Relaxed structures from a DFT study of Pt(MeCp)Me3 adsorbed on bare NiAl(110)

They can include metastable forms and reference structures, such as a clean host or a free molecule. Learned potentials proposed many of the starting structures, and made any amorphous part.

A slab (Al32C9H16Ni32Pt), relaxed in r2SCAN+rVV10 with the first 32 atoms held:
90
Lattice="11.4299 0 0 -5.7149 8.0822 0 0 0 27" pbc="T T F"
Al 1.429 0 5
Al 4.286 0 5
Al 7.144 0 5
Al 10.001 0 5
Ni 0 2.021 5
Ni 2.857 2.021 5
Ni 5.715 2.021 5
Ni 8.572 2.021 5
Al -1.429 4.041 5
Al 1.429 4.041 5
Al 4.286 4.041 5
Al 7.144 4.041 5
Ni -2.857 6.062 5
Ni 0 6.062 5
Ni 2.857 6.062 5
Ni 5.715 6.062 5
Ni 0 0 7.021
Ni 2.857 0 7.021
Ni 5.715 0 7.021
Ni 8.572 0 7.021
Al -1.429 2.021 7.021
Al 1.429 2.021 7.021
Al 4.286 2.021 7.021
Al 7.144 2.021 7.021
Ni -2.857 4.041 7.021
Ni 0 4.041 7.021
Ni 2.857 4.041 7.021
Ni 5.715 4.041 7.021
Al -4.286 6.062 7.021
Al -1.429 6.062 7.021
Al 1.429 6.062 7.021
Al 4.286 6.062 7.021
Al 1.429 -0.001 9.042
Al 4.285 0 9.041
Al 7.143 0.001 9.043
Al 10.001 0 9.042
Ni 0 2.02 9.01
Ni 2.859 2.017 9.009
Ni 5.714 2.02 9.011
Ni 8.57 2.021 9.014
Al -1.431 4.041 9.041
Al 1.429 4.04 9.04
Al 4.287 4.04 9.042
Al 7.143 4.041 9.041
Ni -2.858 6.061 9.015
Ni 0 6.062 9.015
Ni 2.858 6.06 9.025
Ni 5.713 6.061 9.014
Ni 0 0.004 10.949
Ni 2.857 0.002 10.95
Ni 5.711 0.001 10.945
Ni 8.575 0.002 10.95
Ni 0 4.044 10.944
Ni 2.857 4.049 10.945
Ni 5.715 4.044 10.946
Ni 8.57 4.042 10.95
Al -1.429 2.026 11.132
Al 1.429 2.023 11.13
Al 4.287 2.023 11.139
Al 7.139 2.022 11.137
Al -4.287 6.063 11.137
Al -1.431 6.063 11.135
Al 1.424 6.067 11.15
Al 4.293 6.065 11.153
H 11.12 0.172 13.726
H 2.358 4.116 14.055
C 2.596 5.16 14.195
H 0.586 6.131 14.215
H 4.837 5.154 14.313
C 3.91 5.708 14.336
C 1.661 6.222 14.272
C 3.781 7.125 14.513
C 2.398 7.439 14.473
H 7.691 0.347 14.558
C 10.617 0.005 14.687
H 10.258 0.969 15.048
H 5.65 7.708 15.387
Pt 2.732 6.046 16.34
H 3.496 3.632 16.964
H 0.285 6.362 17.19
H 1.744 3.798 17.259
C 2.718 4.274 17.381
C 1.245 6.631 17.635
H 4.17 7.798 17.626
H 4.966 6.2 17.687
C 4.017 6.729 17.79
H 1.297 7.712 17.773
H 2.911 4.427 18.442
H 1.34 6.14 18.603
H 3.627 6.572 18.794

A slab (Al32C9H16Ni32Pt), relaxed in r2SCAN+rVV10 with the first 32 atoms held:
90
Lattice="11.4299 0 0 -5.7149 8.0822 0 0 0 27" pbc="T T F"
Al 1.429 0 5
Al 4.286 0 5
Al 7.144 0 5
Al 10.001 0 5
Ni 0 2.021 5
Ni 2.857 2.021 5
Ni 5.715 2.021 5
Ni 8.572 2.021 5
Al -1.429 4.041 5
Al 1.429 4.041 5
Al 4.286 4.041 5
Al 7.144 4.041 5
Ni -2.857 6.062 5
Ni 0 6.062 5
Ni 2.857 6.062 5
Ni 5.715 6.062 5
Ni 0 0 7.021
Ni 2.857 0 7.021
Ni 5.715 0 7.021
Ni 8.572 0 7.021
Al -1.429 2.021 7.021
Al 1.429 2.021 7.021
Al 4.286 2.021 7.021
Al 7.144 2.021 7.021
Ni -2.857 4.041 7.021
Ni 0 4.041 7.021
Ni 2.857 4.041 7.021
Ni 5.715 4.041 7.021
Al -4.286 6.062 7.021
Al -1.429 6.062 7.021
Al 1.429 6.062 7.021
Al 4.286 6.062 7.021
Al 1.429 0.001 9.041
Al 4.286 0.001 9.042
Al 7.143 0.002 9.04
Al 10.001 0.001 9.042
Ni -0.001 2.021 9.009
Ni 2.858 2.02 9.014
Ni 5.715 2.022 9.011
Ni 8.573 2.024 9.009
Al -1.43 4.042 9.041
Al 1.43 4.04 9.044
Al 4.286 4.041 9.042
Al 7.144 4.042 9.042
Ni -2.857 6.063 9.015
Ni 0.001 6.062 9.015
Ni 2.858 6.063 9.024
Ni 5.713 6.062 9.014
Ni 0 -0.001 10.947
Ni -2.857 4.04 10.949
Ni -0.004 4.04 10.945
Ni 5.715 4.04 10.948
Ni 0.002 8.079 10.945
Ni 2.856 8.075 10.944
Ni 2.856 0.001 10.95
Ni 2.862 4.04 10.951
Al 1.426 2.02 11.134
Al 4.289 2.015 11.135
Al 7.144 2.018 11.132
Al 10 2.019 11.138
Al -4.285 6.062 11.134
Al -1.43 6.063 11.137
Al 1.425 6.057 11.15
Al 4.292 6.061 11.152
H 5.629 4.052 13.673
H 2.131 7.849 14.116
H 0.632 5.619 14.237
C 2.501 6.841 14.23
C 1.709 5.667 14.289
H 4.725 7.128 14.332
C 3.876 6.462 14.351
H 2.305 3.513 14.527
C 2.596 4.55 14.458
C 3.929 5.036 14.497
C 5.163 4.219 14.652
H 4.937 3.242 15.082
H 5.897 4.719 15.286
Pt 2.77 5.927 16.354
H 8.963 0.316 17.046
H 0.388 5.293 17.213
H 1.531 8.013 17.343
C 2.556 7.655 17.447
H 4.423 4.329 17.579
C 1.378 5.128 17.641
H 1.561 4.058 17.743
H 5.021 6.009 17.68
C 4.144 5.366 17.774
H 2.774 7.496 18.502
H 1.425 5.596 18.622
H 3.748 5.446 18.785

A slab (Al32C9H16Ni32Pt), relaxed in r2SCAN+rVV10 with the first 32 atoms held:
90
Lattice="11.4299 0 0 -5.7149 8.0822 0 0 0 27" pbc="T T F"
Al 1.429 0 5
Al 4.286 0 5
Al 7.144 0 5
Al 10.001 0 5
Ni 0 2.021 5
Ni 2.857 2.021 5
Ni 5.715 2.021 5
Ni 8.572 2.021 5
Al -1.429 4.041 5
Al 1.429 4.041 5
Al 4.286 4.041 5
Al 7.144 4.041 5
Ni -2.857 6.062 5
Ni 0 6.062 5
Ni 2.857 6.062 5
Ni 5.715 6.062 5
Ni 0 0 7.021
Ni 2.857 0 7.021
Ni 5.715 0 7.021
Ni 8.572 0 7.021
Al -1.429 2.021 7.021
Al 1.429 2.021 7.021
Al 4.286 2.021 7.021
Al 7.144 2.021 7.021
Ni -2.857 4.041 7.021
Ni 0 4.041 7.021
Ni 2.857 4.041 7.021
Ni 5.715 4.041 7.021
Al -4.286 6.062 7.021
Al -1.429 6.062 7.021
Al 1.429 6.062 7.021
Al 4.286 6.062 7.021
Al 1.429 0 9.042
Al 4.286 0 9.044
Al 7.145 0.001 9.041
Al 10 0.001 9.042
Ni 0.002 2.021 9.014
Ni 2.857 2.022 9.024
Ni 5.714 2.021 9.014
Ni 8.573 2.022 9.015
Al -1.428 4.042 9.041
Al 1.428 4.043 9.042
Al 4.286 4.043 9.04
Al 7.145 4.041 9.042
Ni -2.856 6.062 9.014
Ni 0.001 6.063 9.011
Ni 2.856 6.066 9.009
Ni 5.715 6.063 9.01
Ni 5.719 0 10.945
Ni -0.001 4.039 10.947
Ni 2.858 4.034 10.945
Ni 5.713 4.039 10.945
Ni 2.857 8.081 10.95
Ni 5.714 8.079 10.949
Ni -2.856 4.041 10.95
Ni -2.862 8.081 10.951
Al -1.429 2.02 11.136
Al 4.29 2.016 11.148
Al 7.145 2.021 11.136
Al -1.424 6.061 11.136
Al 1.428 6.06 11.14
Al 4.284 6.059 11.13
Al 7.143 6.056 11.133
Al 1.422 2.019 11.152
H -5.561 8.009 13.68
H 3.486 3.86 14.093
H 5.084 1.702 14.227
C 3.163 2.837 14.216
C 4.006 1.7 14.279
C 1.806 2.397 14.344
H 0.929 3.026 14.327
C 3.17 0.545 14.458
C 1.817 0.973 14.5
H -2.207 7.604 14.531
C 0.62 0.103 14.658
H -4.827 7.215 15.078
H -0.13 0.568 15.301
Pt 2.943 1.925 16.347
H 2.306 4.359 17.036
H 5.367 1.463 17.194
H 4.051 4.101 17.305
C 3.056 3.67 17.428
H 1.392 0.238 17.588
C 4.394 1.226 17.626
H 4.288 0.145 17.726
H 0.706 1.884 17.698
C 1.617 1.289 17.781
H 2.868 3.502 18.488
H 4.317 1.687 18.61
H 2.02 1.39 18.788

A slab (Al32C9H16Ni32Pt), relaxed in r2SCAN+rVV10 with the first 32 atoms held:
90
Lattice="11.4299 0 0 -5.7149 8.0822 0 0 0 27" pbc="T T F"
Al 1.429 0 5
Al 4.286 0 5
Al 7.144 0 5
Al 10.001 0 5
Ni 0 2.021 5
Ni 2.857 2.021 5
Ni 5.715 2.021 5
Ni 8.572 2.021 5
Al -1.429 4.041 5
Al 1.429 4.041 5
Al 4.286 4.041 5
Al 7.144 4.041 5
Ni -2.857 6.062 5
Ni 0 6.062 5
Ni 2.857 6.062 5
Ni 5.715 6.062 5
Ni 0 0 7.021
Ni 2.857 0 7.021
Ni 5.715 0 7.021
Ni 8.572 0 7.021
Al -1.429 2.021 7.021
Al 1.429 2.021 7.021
Al 4.286 2.021 7.021
Al 7.144 2.021 7.021
Ni -2.857 4.041 7.021
Ni 0 4.041 7.021
Ni 2.857 4.041 7.021
Ni 5.715 4.041 7.021
Al -4.286 6.062 7.021
Al -1.429 6.062 7.021
Al 1.429 6.062 7.021
Al 4.286 6.062 7.021
Al 1.429 0.002 9.042
Al 4.287 0.001 9.041
Al 7.143 0.001 9.042
Al 10.001 0.002 9.04
Ni 0 2.025 9.009
Ni 2.856 2.022 9.01
Ni 5.715 2.021 9.014
Ni 8.572 2.022 9.011
Al -1.428 4.042 9.042
Al 1.427 4.042 9.041
Al 4.287 4.041 9.044
Al 7.144 4.041 9.042
Ni -2.859 6.062 9.014
Ni 0 6.063 9.015
Ni 2.858 6.062 9.014
Ni 5.716 6.064 9.024
Ni 2.858 -0.001 10.947
Ni 0 4.04 10.949
Ni 2.854 4.04 10.946
Ni 8.572 4.039 10.948
Ni 2.859 8.079 10.945
Ni 5.714 8.075 10.944
Ni 5.713 0.001 10.95
Ni 5.719 4.04 10.951
Al 1.428 2.019 11.138
Al 4.284 2.02 11.135
Al 7.146 2.015 11.135
Al 10.001 2.018 11.131
Al -1.428 6.061 11.135
Al 1.428 6.062 11.137
Al 4.282 6.056 11.148
Al -4.28 6.06 11.153
H 8.416 3.966 13.675
H 5.025 7.894 14.079
C 5.384 6.885 14.212
H 3.503 5.684 14.26
C 4.581 5.721 14.3
C 6.757 6.49 14.33
H -3.817 7.146 14.297
C 5.454 4.597 14.484
C 6.795 5.07 14.503
H 5.152 3.564 14.569
C 8.02 4.241 14.661
H 7.807 3.319 15.204
H -2.625 4.784 15.189
Pt 5.657 6.003 16.352
H 10.539 0.298 17.05
H 0.866 0.171 17.328
H 3.887 4.366 17.352
C 5.621 7.747 17.442
H -3.462 5.63 17.491
H 3.305 6.046 17.506
C 4.165 5.385 17.625
H 6.909 4.227 17.807
C 6.963 5.317 17.78
H 5.439 7.558 18.498
H 4.489 5.402 18.664
H 6.738 5.711 18.77

A slab (Al32C9H16Ni32Pt), relaxed in rev-vdW-DF2 with the first 32 atoms held:
90
Lattice="11.5225 0 0 -5.7612 8.1476 0 0 0 27.2187" pbc="T T F"
Al 1.441 0 5.04
Al 4.321 0 5.04
Al 7.202 0 5.04
Al 10.082 0 5.04
Ni 0 2.037 5.04
Ni 2.88 2.037 5.04
Ni 5.761 2.037 5.04
Ni 8.641 2.037 5.04
Al -1.441 4.074 5.04
Al 1.441 4.074 5.04
Al 4.321 4.074 5.04
Al 7.202 4.074 5.04
Ni -2.88 6.111 5.04
Ni 0 6.111 5.04
Ni 2.88 6.111 5.04
Ni 5.761 6.111 5.04
Ni 0 0 7.078
Ni 2.88 0 7.078
Ni 5.761 0 7.078
Ni 8.641 0 7.078
Al -1.441 2.037 7.078
Al 1.441 2.037 7.078
Al 4.321 2.037 7.078
Al 7.202 2.037 7.078
Ni -2.88 4.074 7.078
Ni 0 4.074 7.078
Ni 2.88 4.074 7.078
Ni 5.761 4.074 7.078
Al -4.321 6.111 7.078
Al -1.441 6.111 7.078
Al 1.441 6.111 7.078
Al 4.321 6.111 7.078
Al 1.44 0.001 9.117
Al 4.321 0.001 9.119
Al 7.203 0.001 9.117
Al 10.081 0.002 9.118
Ni 0.001 2.038 9.083
Ni 2.88 2.04 9.093
Ni 5.761 2.038 9.083
Ni 8.642 2.039 9.084
Al -1.44 4.075 9.118
Al 1.438 4.076 9.117
Al 4.322 4.076 9.115
Al 7.203 4.075 9.118
Ni -2.879 6.112 9.084
Ni 0.001 6.113 9.081
Ni 2.879 6.115 9.078
Ni 5.761 6.113 9.079
Ni 5.766 0 11.039
Ni 8.641 0 11.043
Ni -2.879 4.075 11.044
Ni -0.001 4.073 11.04
Ni 2.882 4.07 11.033
Ni 5.76 4.072 11.038
Ni -2.884 8.145 11.041
Ni 5.761 8.146 11.041
Al -1.44 2.037 11.236
Al 4.324 2.031 11.249
Al 7.202 2.038 11.238
Al -1.436 6.111 11.239
Al 1.44 6.11 11.241
Al 4.319 6.11 11.23
Al 7.201 6.107 11.234
Al 1.436 2.036 11.257
H -5.554 8.079 13.781
H 3.571 3.892 14.14
H 5.138 1.698 14.348
C 3.226 2.872 14.292
C 4.051 1.717 14.393
C 1.856 2.455 14.417
H 0.983 3.103 14.378
C 3.193 0.579 14.598
C 1.84 1.032 14.617
H -2.246 7.693 14.698
C 0.625 0.182 14.775
H -0.162 0.701 15.341
H -4.902 7.385 15.287
Pt 2.972 2.024 16.451
H 2.216 4.445 17.133
H 4.002 4.304 17.284
H 5.413 1.784 17.393
C 3.041 3.812 17.49
H 0.686 1.89 17.736
H 1.532 0.303 17.812
H 4.466 0.303 17.773
C 4.45 1.402 17.759
C 1.651 1.392 17.909
H 2.938 3.66 18.572
H 4.277 1.776 18.776
H 2.003 1.627 18.921

A slab (Al32C9H16Ni32Pt), relaxed in vdW-DF2 with the first 32 atoms held:
90
Lattice="11.7522 0 0 -5.8761 8.3101 0 0 0 27.7614" pbc="T T F"
Al 1.469 0 5.141
Al 4.407 0 5.141
Al 7.346 0 5.141
Al 10.283 0 5.141
Ni 0 2.078 5.141
Ni 2.938 2.078 5.141
Ni 5.876 2.078 5.141
Ni 8.814 2.078 5.141
Al -1.469 4.155 5.141
Al 1.469 4.155 5.141
Al 4.407 4.155 5.141
Al 7.346 4.155 5.141
Ni -2.938 6.233 5.141
Ni 0 6.233 5.141
Ni 2.938 6.233 5.141
Ni 5.876 6.233 5.141
Ni 0 0 7.219
Ni 2.938 0 7.219
Ni 5.876 0 7.219
Ni 8.814 0 7.219
Al -1.469 2.078 7.219
Al 1.469 2.078 7.219
Al 4.407 2.078 7.219
Al 7.346 2.078 7.219
Ni -2.938 4.155 7.219
Ni 0 4.155 7.219
Ni 2.938 4.155 7.219
Ni 5.876 4.155 7.219
Al -4.407 6.233 7.219
Al -1.469 6.233 7.219
Al 1.469 6.233 7.219
Al 4.407 6.233 7.219
Al 1.468 0 9.31
Al 4.408 0 9.312
Al 7.346 0 9.312
Al 10.281 0 9.312
Ni -0.001 2.078 9.251
Ni 2.937 2.079 9.255
Ni 5.878 2.078 9.251
Ni 8.814 2.078 9.254
Al -1.469 4.156 9.313
Al 1.467 4.156 9.311
Al 4.408 4.156 9.31
Al 7.346 4.155 9.313
Ni -2.937 6.233 9.253
Ni 0.001 6.233 9.252
Ni 2.937 6.234 9.251
Ni 5.875 6.233 9.25
Ni 5.879 0 11.279
Ni -2.937 4.155 11.284
Ni 0 4.154 11.282
Ni 2.938 4.152 11.275
Ni 5.875 4.153 11.28
Ni -2.941 8.308 11.277
Ni 2.937 8.309 11.283
Ni 5.875 8.308 11.28
Al -1.469 2.078 11.472
Al 1.465 2.077 11.477
Al 4.409 2.074 11.472
Al 7.345 2.078 11.475
Al -1.466 6.232 11.474
Al 1.468 6.231 11.476
Al 4.405 6.23 11.47
Al 7.344 6.229 11.469
H -5.683 8.256 14.259
H 3.681 3.792 14.798
H 5.16 1.542 14.901
C 3.304 2.788 14.916
C 4.085 1.601 14.966
C 1.919 2.416 15.037
H 1.076 3.089 15.012
C 3.187 0.486 15.122
C 1.848 0.987 15.154
H -2.407 7.755 15.165
C 0.591 0.165 15.257
H -0.189 0.691 15.813
H -5.095 7.52 15.754
Pt 3.023 1.851 17.182
H 3.95 4.192 18.045
H 2.163 4.189 18.117
H 4.702 0.083 18.244
H 5.472 1.696 18.215
C 3.068 3.622 18.337
C 4.562 1.144 18.45
H 0.676 1.501 18.367
H 1.643 0 18.497
C 1.658 1.086 18.6
H 3.111 3.395 19.401
H 4.304 1.287 19.497
H 1.94 1.356 19.616
